Relaxed surfaces of YCaCoRuSi2 (P-4m2)

Miller indices refer to the conventional cell with roughly a = 4.0 Å, c = 13.8 Å. A slab's termination, or an adsorbate's site, needn't be the most stable one. Unless it was free, the lattice is the bulk crystal's, which may come from another functional.

A (001) slab (2 Ca, 2 Co, 2 Ru, 4 Si and 2 Y atoms, net moment 0.9 μB), relaxed in r2SCAN:
12
Lattice="4.0674 0 0 0 4.0674 0 0 0 26.3949" pbc="T T F"
Ca 0 2.034 7.643
Si 2.034 0 8.698
Co 0 0 9.876
Ru 2.034 2.034 9.865
Si 0 2.034 11.087
Y 2.034 0 12.029
Y 0 2.034 14.366
Si 2.034 0 15.308
Co 0 0 16.519
Ru 2.034 2.034 16.53
Si 0 2.034 17.697
Ca 2.034 0 18.752

A (100) slab (6 Ca, 6 Co, 6 Ru, 12 Si and 6 Y atoms, net moment 0.5 μB), relaxed in r2SCAN with the first 12 atoms held:
36
Lattice="4.0674 0 0 0 13.4917 0 0 0 25.4685" pbc="T T F"
Y 2.034 1.175 11.717
Co 0 3.318 11.717
Si 2.034 4.512 11.717
Ca 2.034 7.944 11.717
Co 0 10.173 11.717
Si 2.034 11.382 11.717
Si 0 2.11 13.751
Ru 2.034 3.329 13.751
Ca 0 5.547 13.751
Si 0 8.979 13.751
Ru 2.034 10.162 13.751
Y 0 12.317 13.751
Si 2.034 4.181 7.441
Ca 2.034 8.313 7.382
Y 2.034 1.318 7.557
Si 2.034 11.489 7.681
Co 0 3.211 7.81
Co 0 10.408 7.792
Ca 0 5.542 9.493
Si 0 8.988 9.648
Ru 2.034 3.288 9.694
Ru 2.034 10.177 9.706
Y 0 12.369 9.716
Si 0 2.065 9.754
Y 2.034 1.096 15.739
Si 2.034 11.428 15.747
Co 0 3.282 15.758
Co 0 10.215 15.758
Si 2.034 4.462 15.853
Ca 2.034 7.918 15.904
Si 0 1.932 17.686
Ru 2.034 3.087 17.737
Ru 2.034 10.212 17.722
Si 0 9.098 17.882
Y 0 12.149 17.913
Ca 0 5.255 18.038

A (113) slab (10 Ca, 10 Co, 10 Ru, 20 Si and 10 Y atoms, net moment 5.4 μB), relaxed in r2SCAN:
60
Lattice="5.7522 0 0 2.8761 16.0148 0 0 0 27.2656" pbc="T T F"
Ca 4.301 4.961 7.942
Si 7.229 9.281 7.865
Y 4.293 9.833 8.228
Ru 5.789 7.479 8.322
Co 2.773 7.457 8.405
Si 1.382 5.643 8.698
Ca 4.351 0.551 8.896
Si 4.401 15.89 8.917
Y 7.204 11.884 9.529
Ru 2.972 14.199 9.639
Co 5.673 14.192 9.719
Si 4.302 7.448 10.138
Ca 1.448 2.856 10.243
Si 4.322 12.39 10.169
Ru 2.868 5.556 10.482
Co 5.728 5.57 10.516
Y 7.164 8.2 10.677
Si 4.317 3.741 10.916
Si 7.207 14.415 11.38
Ca 4.311 15.287 11.885
Co 2.886 12.616 12.037
Ru 5.761 12.637 12.04
Y 4.309 10.094 12.057
Si 1.435 5.716 12.353
Si 7.195 10.861 12.586
Ca 4.313 1.275 12.818
Co 2.881 3.908 12.797
Ru 5.746 3.898 12.79
Y 4.299 6.519 12.934
Si 1.446 2.159 13.385
Si 4.323 12.825 13.88
Y 7.175 8.465 14.332
Ca 7.189 13.71 14.448
Ru 2.87 11.087 14.476
Co 5.757 11.076 14.469
Si 4.319 4.124 14.68
Si 4.311 9.268 14.913
Ru 2.885 2.348 15.225
Co 5.762 2.369 15.228
Y 1.433 4.891 15.209
Ca 4.311 15.713 15.381
Si 4.331 0.569 15.885
Si 7.193 11.243 16.35
Y 4.288 6.784 16.588
Co 2.852 9.415 16.749
Ru 5.744 9.428 16.783
Ca 4.325 12.129 17.023
Si 1.446 2.595 17.097
Si 1.426 7.537 17.128
Co 2.797 0.792 17.547
Ru 5.848 0.786 17.627
Y 4.328 3.101 17.737
Si 4.401 15.109 18.349
Ca 7.227 14.433 18.37
Si 4.258 9.342 18.567
Ru 2.913 7.506 18.943
Co 5.65 7.527 18.861
Y 1.418 5.151 19.038
Ca 7.177 10.023 19.324
Si 4.353 5.704 19.4

A (101) slab (6 Ca, 6 Co, 6 Ru, 12 Si and 6 Y atoms, net moment 2.2 μB), relaxed in r2SCAN with the first 16 atoms held:
36
Lattice="4.0674 0 0 0 14.0915 0 0 0 27.6406" pbc="T T F"
Si 0 6.836 11.544
Co 0 0.829 11.857
Ru 2.034 7.969 11.886
Si 2.034 1.972 12.202
Y 0 10.032 12.508
Ca 2.034 5.258 13.193
Si 0 13.177 13.456
Ru 2.034 0.252 13.808
Co 0 7.392 13.836
Si 2.034 8.549 14.185
Ca 0 2.376 14.448
Y 2.034 11.694 15.133
Si 0 5.662 15.439
Ru 2.034 6.795 15.78
Co 0 13.746 15.752
Si 2.034 0.798 16.096
Si 0 8.436 7.619
Ru 2.034 9.376 8.148
Y 0 11.262 8.492
Ca 2.034 6.638 9.126
Si 0 0.109 9.652
Ru 2.034 1.239 9.954
Co 0 8.692 10
Ca 0 3.368 10.35
Si 2.034 9.831 10.406
Y 2.034 12.834 11.257
Y 0 8.888 16.364
Si 0 11.92 17.226
Ca 2.034 4.292 17.398
Co 0 6.476 17.638
Ru 2.034 13.064 17.666
Si 2.034 7.474 18.072
Ca 0 0.979 18.527
Y 2.034 10.45 19.113
Co 0 12.338 19.429
Si 2.034 13.071 20.072

A (110) slab (8 Ca, 8 Co, 8 Ru, 16 Si and 8 Y atoms, net moment 5 μB), relaxed in r2SCAN:
48
Lattice="5.7522 0 0 0 13.4917 0 0 0 26.8044" pbc="T T F"
Ru 5.702 10.395 7.791
Co 2.931 10.338 7.88
Ca 1.452 5.289 8.792
Ca 4.355 7.966 8.852
Si 1.393 9.053 9
Y 1.388 12.335 9.013
Y 4.309 1.346 9.122
Si 4.382 4.636 9.179
Si 4.323 11.603 9.2
Si 1.387 1.973 9.265
Co 0.006 3.353 10.527
Ru 2.883 3.379 10.476
Ru 2.883 10.169 10.506
Co 5.735 10.199 10.504
Ca 1.444 7.892 11.852
Si 4.313 8.947 11.906
Si 1.44 11.353 11.945
Si 4.301 2.18 11.998
Si 1.453 4.551 11.985
Ca 4.332 5.595 12.01
Y 4.312 12.328 12.009
Y 1.421 1.188 12.078
Ru 0.004 3.385 13.442
Co 2.877 3.37 13.419
Ru 0.004 10.107 13.362
Co 2.877 10.122 13.386
Y 1.421 12.304 14.726
Y 4.312 1.164 14.795
Ca 4.332 7.897 14.794
Si 1.453 8.94 14.819
Si 4.301 11.312 14.806
Si 1.44 2.139 14.859
Si 4.313 4.545 14.899
Ca 1.444 5.6 14.952
Ru 2.883 3.322 16.298
Co 5.735 3.292 16.301
Co 0.006 10.139 16.277
Ru 2.883 10.113 16.329
Si 1.387 11.519 17.539
Si 4.323 1.889 17.605
Si 4.382 8.856 17.625
Y 4.309 12.145 17.682
Y 1.388 1.157 17.791
Si 1.393 4.439 17.804
Ca 4.355 5.526 17.953
Ca 1.452 8.202 18.013
Co 2.931 3.153 18.925
Ru 5.702 3.097 19.013

A (201) slab (12 Ca, 12 Co, 12 Ru, 24 Si and 12 Y atoms, net moment 5.6 μB), relaxed in r2SCAN with the first 26 atoms held:
72
Lattice="4.0674 0 0 0 27.2882 0 0 0 27.0087" pbc="T T F"
Ca 0 18.523 11.315
Ca 2.034 7.249 11.672
Si 0 21.917 11.826
Co 0 9.454 12.004
Ru 2.034 23.087 12.003
Si 2.034 10.648 12.184
Y 0 25.217 12.324
Y 2.034 13.896 12.674
Si 0 1.177 12.813
Ru 2.034 2.383 12.995
Co 0 16.016 12.993
Si 2.034 17.197 13.171
Ca 0 4.576 13.326
Ca 2.034 20.59 13.683
Si 0 7.97 13.837
Ru 2.034 9.139 14.014
Co 0 22.795 14.015
Si 2.034 23.989 14.195
Y 0 11.27 14.335
Y 2.034 27.237 14.685
Si 0 14.518 14.824
Co 0 2.069 15.004
Ru 2.034 15.724 15.006
Si 2.034 3.249 15.182
Ca 0 17.917 15.337
Ca 2.034 6.643 15.694
Ca 2.034 8.45 7.418
Si 0 22.882 7.732
Ru 2.034 23.886 8.108
Co 0 10.378 8.187
Si 2.034 11.466 8.23
Y 0 25.821 8.208
Y 2.034 14.774 8.564
Si 0 1.619 8.91
Ru 2.034 2.766 9.027
Ca 0 4.981 9.026
Si 2.034 17.634 8.98
Co 0 16.594 9.155
Ca 2.034 21.184 9.349
Si 0 8.668 9.781
Ru 2.034 9.822 10.019
Co 0 23.477 10.032
Si 2.034 24.688 10.264
Y 0 11.968 10.361
Y 2.034 0.503 10.691
Si 0 15.088 10.854
Co 0 2.658 11.015
Ru 2.034 16.299 11.002
Si 2.034 3.832 11.101
Si 0 21.295 15.852
Co 0 8.881 15.996
Ru 2.034 22.474 15.997
Si 2.034 10.072 16.185
Y 0 24.638 16.311
Y 2.034 13.189 16.618
Si 0 0.503 16.728
Ru 2.034 1.71 17.005
Co 0 15.323 16.982
Si 2.034 16.442 17.256
Ca 0 3.931 17.677
Si 0 7.403 17.874
Ru 2.034 8.531 17.925
Co 0 22.419 17.882
Ca 2.034 20.221 18.036
Si 2.034 23.464 18.181
Y 0 10.424 18.427
Si 0 13.651 18.671
Co 0 1.26 18.84
Y 2.034 26.625 18.778
Ru 2.034 14.783 18.906
Si 2.034 2.071 19.374
Ca 0 16.796 19.535

A (103) slab (8 Ca, 8 Co, 8 Ru, 16 Si and 8 Y atoms, net moment 3.6 μB), relaxed in r2SCAN with the first 20 atoms held:
48
Lattice="4.0674 0 0 0 18.1912 0 0 0 28.8951" pbc="T T F"
Si 0 10.207 12.092
Si 2.034 13.353 12.195
Y 0 5.042 12.905
Ru 2.034 11.111 12.91
Co 0 2.089 12.976
Y 2.034 8.149 12.973
Si 0 18.03 13.683
Si 2.034 2.985 13.786
Co 0 9.739 14.411
Ca 0 12.756 14.398
Ru 2.034 0.716 14.477
Ca 2.034 15.898 14.497
Si 0 7.479 15.109
Si 2.034 10.625 15.212
Y 0 2.314 15.922
Ru 2.034 8.383 15.927
Y 2.034 5.421 15.99
Co 0 17.551 15.993
Si 0 15.302 16.7
Si 2.034 0.256 16.803
Si 0 5.475 7.757
Ca 2.034 3.28 8.429
Ru 2.034 6.176 8.586
Si 0 12.801 9.167
Y 0 7.693 9.817
Ru 2.034 13.681 9.886
Co 0 4.829 10.028
Y 2.034 10.868 9.951
Si 0 2.581 10.69
Si 2.034 5.725 10.875
Ca 0 15.391 11.165
Co 0 12.438 11.448
Ca 2.034 0.458 11.451
Ru 2.034 3.436 11.459
Co 0 7.018 17.425
Ru 2.034 16.185 17.439
Ca 0 9.983 17.473
Si 0 4.733 17.993
Ca 2.034 13.232 17.955
Si 2.034 7.829 18.215
Ru 2.034 5.583 18.884
Co 0 15.136 18.961
Y 0 17.68 18.999
Y 2.034 2.684 19.121
Si 2.034 15.545 19.777
Co 0 4.292 20.222
Ca 0 7.073 20.46
Si 2.034 4.683 21.113

A (203) slab (12 Ca, 12 Co, 12 Ru, 24 Si and 12 Y atoms, net moment 5.3 μB), relaxed in r2SCAN with the first 34 atoms held:
72
Lattice="4.0674 0 0 0 29.6141 0 0 0 28.2837" pbc="T T F"
Ru 2.034 6.746 11.844
Y 2.034 11.688 11.846
Ca 0 16.51 11.795
Co 0 21.563 11.848
Si 0 27.347 12.232
Si 2.034 22.664 12.346
Y 0 8.709 12.731
Co 0 13.641 12.73
Ru 2.034 28.458 12.734
Ca 2.034 3.887 12.783
Si 2.034 14.729 13.222
Si 0 19.637 13.209
Ca 0 0.865 13.648
Co 0 5.918 13.701
Ru 2.034 20.715 13.697
Y 2.034 25.657 13.699
Si 0 11.702 14.085
Si 2.034 7.019 14.199
Ru 2.034 12.813 14.587
Ca 2.034 17.856 14.636
Y 0 22.678 14.584
Co 0 27.61 14.583
Si 0 3.992 15.062
Si 2.034 28.698 15.075
Ru 2.034 5.07 15.55
Ca 0 14.834 15.501
Y 2.034 10.012 15.552
Co 0 19.887 15.554
Si 0 25.671 15.938
Si 2.034 20.988 16.052
Y 0 7.033 16.437
Co 0 11.965 16.436
Ru 2.034 26.782 16.44
Ca 2.034 2.211 16.489
Si 0 7.835 7.666
Ru 2.034 8.68 8.34
Si 0 28.973 8.653
Ca 2.034 5.837 8.901
Y 0 10.497 8.898
Ru 2.034 0.404 9.082
Si 0 21.556 9.478
Ca 0 2.45 9.768
Ru 2.034 22.466 10.041
Y 2.034 27.358 9.989
Co 0 7.743 10.071
Si 0 13.287 10.452
Si 2.034 8.805 10.635
Ca 2.034 19.656 10.777
Y 0 24.27 10.82
Ru 2.034 14.376 10.907
Co 0 29.295 10.94
Si 0 5.706 11.321
Si 2.034 0.798 11.378
Si 0 17.923 16.838
Si 2.034 12.983 16.973
Co 0 4.476 17.317
Ru 2.034 18.996 17.324
Y 2.034 24.028 17.522
Ca 0 28.649 17.556
Si 0 9.922 17.65
Si 2.034 5.413 17.91
Co 0 25.915 18.154
Ru 2.034 10.975 18.251
Y 0 20.897 18.364
Ca 2.034 16.271 18.666
Si 2.034 26.529 18.849
Co 0 18.424 19.063
Y 2.034 8.203 19.374
Ca 0 12.855 19.4
Si 2.034 19.036 19.731
Co 0 10.028 19.893
Si 2.034 10.677 20.642

A (112) slab (8 Ca, 8 Co, 8 Ru, 16 Si and 8 Y atoms, net moment 3.7 μB), relaxed in r2SCAN:
48
Lattice="5.7522 0 0 0 14.6667 0 0 0 24.989" pbc="T T F"
Ca 4.338 4.278 7.66
Si 1.506 3.624 7.789
Si 4.352 11.36 7.812
Y 1.425 11.961 8.069
Ru 2.92 9.635 8.58
Ru 0.078 2.021 8.706
Ca 1.449 6.906 8.652
Co 5.66 9.632 8.657
Co 2.79 2.03 8.791
Y 4.327 14.309 8.967
Si 4.27 7.854 9.257
Si 1.437 0.302 9.476
Si 1.43 9.989 10.349
Si 4.328 2.504 10.396
Y 4.277 10.834 10.726
Ca 1.427 3.466 10.78
Ru 5.749 8.215 11.046
Co 2.862 8.232 11.073
Co 0.009 0.806 11.293
Ru 2.885 0.828 11.291
Ca 4.31 5.626 11.468
Y 1.433 12.989 11.705
Si 1.444 6.573 11.911
Si 4.321 13.817 12.113
Si 4.321 8.748 12.876
Si 1.444 1.326 13.078
Y 1.433 9.576 13.284
Ca 4.31 2.272 13.521
Co 0.009 7.093 13.696
Ru 2.885 7.071 13.698
Co 2.862 14.334 13.916
Ru 5.749 14.351 13.943
Ca 1.427 4.432 14.209
Y 4.277 11.732 14.263
Si 4.328 5.394 14.593
Si 1.43 12.577 14.64
Si 1.437 7.596 15.513
Si 4.27 0.045 15.732
Y 4.327 8.256 16.022
Co 2.79 5.869 16.198
Ca 1.449 0.993 16.337
Ru 0.078 5.878 16.283
Co 5.66 12.934 16.332
Ru 2.92 12.93 16.409
Y 1.425 10.605 16.92
Si 1.506 4.275 17.2
Si 4.352 11.206 17.177
Ca 4.338 3.621 17.328

A (102) slab (6 Ca, 6 Co, 6 Ru, 12 Si and 6 Y atoms, net moment 3.7 μB), relaxed in r2SCAN with the first 16 atoms held:
36
Lattice="4.0674 0 0 0 15.7544 0 0 0 25.3122" pbc="T T F"
Si 2.034 1.764 10.632
Si 2.034 9.747 10.696
Si 0 14.411 11.133
Si 0 6.64 11.197
Ru 2.034 7.653 11.808
Ru 2.034 15.455 11.763
Ca 2.034 4.703 12.404
Y 2.034 12.56 12.392
Ca 0 1.6 12.908
Y 0 9.498 12.92
Co 0 14.396 13.499
Co 0 6.612 13.555
Si 2.034 15.418 14.115
Si 2.034 7.647 14.179
Si 0 12.311 14.616
Si 0 4.539 14.68
Si 0 8.966 7.729
Si 0 0.652 7.761
Ru 2.034 1.65 8.304
Ru 2.034 9.807 8.387
Ca 2.034 6.924 8.802
Y 2.034 14.657 8.907
Ca 0 3.58 9.249
Y 0 11.517 9.362
Co 0 0.721 10.069
Co 0 8.731 10.092
Ru 2.034 5.553 15.241
Ru 2.034 13.329 15.249
Y 2.034 10.484 15.971
Ca 2.034 2.711 16.258
Y 0 7.316 16.46
Ca 0 15.055 16.557
Co 0 12.259 16.846
Co 0 4.763 16.93
Si 2.034 5.335 17.632
Si 2.034 12.786 17.611
